Relaxed structures: In(101) on VC(001) (rock salt structure)

The metal film is strained to fit the substrate, and the learned potential PET-MAD placed it. DFT then relaxed the substrate's upper half and the film's two nearest planes, with the rest of the film rigid.

The strained film alone (36 In atoms), relaxed in r2SCAN+rVV10:
36
Lattice="-5.8524 0 0 -2.9262 -14.6311 0 0 0 28.1949" pbc="T T F"
In -2.922 -13.926 14.374
In -5.82 -12.346 14.374
In -2.897 -10.682 14.382
In -5.846 -9.086 14.366
In -2.916 -7.442 14.386
In -5.831 -5.818 14.365
In -2.888 -4.201 14.389
In -5.82 -2.553 14.367
In -2.915 -0.96 14.381
In -3.156 -13.953 17.345
In -6.084 -12.332 17.343
In -3.162 -10.704 17.346
In -6.084 -9.079 17.343
In -3.165 -7.454 17.349
In -6.089 -5.827 17.341
In -3.169 -4.202 17.348
In -6.087 -2.573 17.34
In -3.16 -0.951 17.348
In -5.426 -13.961 20.007
In -2.5 -12.335 20.007
In -5.426 -10.71 20.007
In -2.5 -9.084 20.007
In -5.426 -7.458 20.007
In -2.5 -5.833 20.007
In -5.426 -4.207 20.007
In -2.5 -2.581 20.007
In -5.426 -0.956 20.007
In -7.187 -13.961 22.707
In -4.261 -12.335 22.707
In -7.187 -10.71 22.707
In -4.261 -9.084 22.707
In -7.187 -7.458 22.707
In -4.261 -5.833 22.707
In -1.335 -4.207 22.707
In -4.261 -2.581 22.707
In -1.335 -0.956 22.707

The substrate's slab alone (40 C and 40 V atoms), relaxed in r2SCAN+rVV10:
80
Lattice="-5.8524 0 0 -2.9262 -14.6311 0 0 0 28.1949" pbc="T T F"
C -7.316 -13.168 5.5
C -4.39 -13.168 5.5
C -7.316 -10.242 5.5
C -4.39 -10.242 5.5
C -4.39 -7.316 5.5
C -1.464 -7.316 5.5
C -4.39 -4.39 5.5
C -1.464 -4.39 5.5
C -4.39 -1.464 5.5
C -1.464 -1.464 5.5
V -5.853 -11.705 5.676
V -2.927 -11.705 5.676
V -5.853 -8.779 5.676
V -2.927 -8.779 5.676
V -5.853 -5.853 5.676
V -2.927 -5.853 5.676
V -5.853 -2.926 5.676
V -2.927 -2.926 5.676
V -2.927 0 5.676
V 0 0 5.676
V -7.316 -13.168 7.617
V -4.389 -13.168 7.617
C -5.852 -11.705 7.616
C -2.926 -11.705 7.616
V -7.316 -10.242 7.617
V -4.389 -10.242 7.617
C -5.852 -8.778 7.616
C -2.926 -8.778 7.616
V -4.389 -7.316 7.617
V -1.463 -7.316 7.617
C -5.852 -5.852 7.616
C -2.926 -5.852 7.616
V -4.389 -4.389 7.617
V -1.463 -4.389 7.617
C -5.852 -2.926 7.616
C -2.926 -2.926 7.616
V -4.389 -1.463 7.617
V -1.463 -1.463 7.617
C -2.926 0 7.616
C 0 0 7.616
V -5.852 -11.704 9.633
V -2.926 -11.704 9.633
V -5.852 -8.778 9.633
V -2.926 -8.778 9.633
V -5.852 -5.852 9.633
V -2.926 -5.852 9.633
V -5.852 -2.925 9.633
V -2.926 -2.925 9.633
V -2.926 0.001 9.633
V 0.001 0.001 9.633
C -7.315 -13.167 9.718
C -4.389 -13.167 9.718
C -7.315 -10.241 9.718
C -4.389 -10.241 9.718
C -4.389 -7.315 9.718
C -1.463 -7.315 9.718
C -4.389 -4.389 9.718
C -1.463 -4.389 9.718
C -4.389 -1.462 9.718
C -1.463 -1.462 9.718
V -7.315 -13.167 11.63
V -4.389 -13.167 11.63
V -7.315 -10.241 11.63
V -4.389 -10.241 11.63
V -4.389 -7.315 11.63
V -1.463 -7.315 11.63
V -4.389 -4.388 11.63
V -1.462 -4.388 11.63
V -4.389 -1.462 11.63
V -1.462 -1.462 11.63
C -5.852 -11.704 11.798
C -2.926 -11.704 11.798
C -5.852 -8.778 11.798
C -2.926 -8.778 11.798
C -5.852 -5.852 11.798
C -2.926 -5.852 11.798
C -5.852 -2.925 11.798
C -2.926 -2.925 11.798
C -2.926 0.001 11.798
C 0.001 0.001 11.798

The strained film alone (36 In atoms), relaxed in r2SCAN+rVV10:
36
Lattice="-5.8524 0 0 -2.9262 -14.6311 0 0 0 28.1949" pbc="T T F"
In -7.311 -13.911 14.027
In -4.384 -12.286 14.027
In -7.311 -10.66 14.027
In -4.384 -9.034 14.027
In -7.31 -7.409 14.027
In -4.384 -5.783 14.027
In -1.458 -4.157 14.027
In -4.384 -2.532 14.027
In -1.458 -0.906 14.027
In -3.29 -13.92 16.705
In -6.217 -12.294 16.705
In -3.29 -10.668 16.705
In -6.217 -9.043 16.705
In -3.29 -7.417 16.705
In -6.217 -5.791 16.705
In -3.29 -4.166 16.705
In -6.217 -2.54 16.705
In -3.29 -0.914 16.705
In -5.116 -13.925 19.318
In -8.043 -12.299 19.318
In -5.116 -10.673 19.318
In -2.19 -9.048 19.318
In -5.116 -7.422 19.318
In -2.19 -5.796 19.318
In -5.116 -4.171 19.318
In -2.19 -2.545 19.318
In -5.116 -0.919 19.318
In -6.878 -13.925 22.017
In -3.951 -12.299 22.017
In -6.878 -10.673 22.017
In -3.951 -9.048 22.017
In -6.878 -7.422 22.017
In -3.951 -5.796 22.017
In -1.025 -4.171 22.017
In -3.951 -2.545 22.017
In -1.025 -0.919 22.017
